Relaxed point defects in CsBiTe2 (R-3m)

Each is one defect in a periodic cell, named by the atoms that it adds and removes. Nearby atoms may have rearranged, and its site needn't be the most stable one. Unless it was free, the lattice is the bulk crystal's, which may come from another functional.

One Te vacancy (Bi16Cs16Te31), relaxed in r2SCAN+rVV10:
63
Lattice="9.1541 -5.2851 -8.9056 0 10.5702 -8.9056 18.3082 10.5702 -8.9056" pbc="T T T"
Te 22.935 13.241 -23.946
Bi 18.308 10.57 -22.258
Bi 22.903 10.6 -22.244
Bi 20.631 14.534 -22.244
Te 20.596 11.891 -20.512
Te 25.202 11.94 -20.519
Te 22.942 15.856 -20.519
Cs 18.308 5.304 -17.8
Cs 16.013 9.245 -17.799
Cs 20.604 9.245 -17.799
Cs 13.748 13.203 -17.8
Cs 18.308 13.221 -17.799
Cs 22.869 13.203 -17.8
Te 9.154 2.656 -15.122
Te 18.308 2.651 -15.076
Te 6.877 6.6 -15.122
Te 11.431 6.6 -15.122
Te 16.009 6.597 -15.085
Te 20.608 6.597 -15.085
Te 13.718 10.565 -15.085
Te 18.308 10.57 -15.099
Te 11.45 14.53 -15.076
Te 16.017 14.548 -15.085
Te 13.681 2.671 -15.04
Te 9.154 10.513 -15.04
Bi 7.057 4.074 -13.356
Bi 11.251 4.074 -13.356
Bi 9.154 7.707 -13.356
Bi 18.308 7.904 -13.375
Bi 15.999 11.903 -13.375
Bi 9.154 -0.005 -13.305
Bi 13.714 0.03 -13.338
Bi 15.985 3.964 -13.338
Bi 4.573 7.93 -13.305
Bi 13.735 7.93 -13.305
Bi 6.882 11.861 -13.338
Bi 11.426 11.861 -13.338
Te 16.02 1.321 -11.607
Te 11.414 1.37 -11.613
Te 13.675 5.285 -11.613
Te 18.308 5.288 -11.613
Te 6.894 9.2 -11.613
Te 11.415 9.2 -11.613
Te 16.013 9.245 -11.628
Te 20.603 9.245 -11.628
Te 9.154 13.214 -11.607
Te 13.734 13.211 -11.613
Te 18.308 13.221 -11.628
Cs 6.869 -1.3 -8.918
Cs 11.439 -1.3 -8.918
Cs 9.154 2.65 -8.87
Cs 2.309 6.599 -8.918
Cs 6.872 6.603 -8.87
Cs 11.436 6.603 -8.87
Cs 15.999 6.599 -8.918
Cs 4.593 10.556 -8.918
Cs 13.715 10.556 -8.918
Cs 18.308 10.57 -8.941
Te 4.591 -0.005 -6.18
Te 2.291 3.978 -6.18
Te 6.858 3.96 -6.171
Bi 2.309 1.333 -4.47
Te 4.574 2.641 -2.708
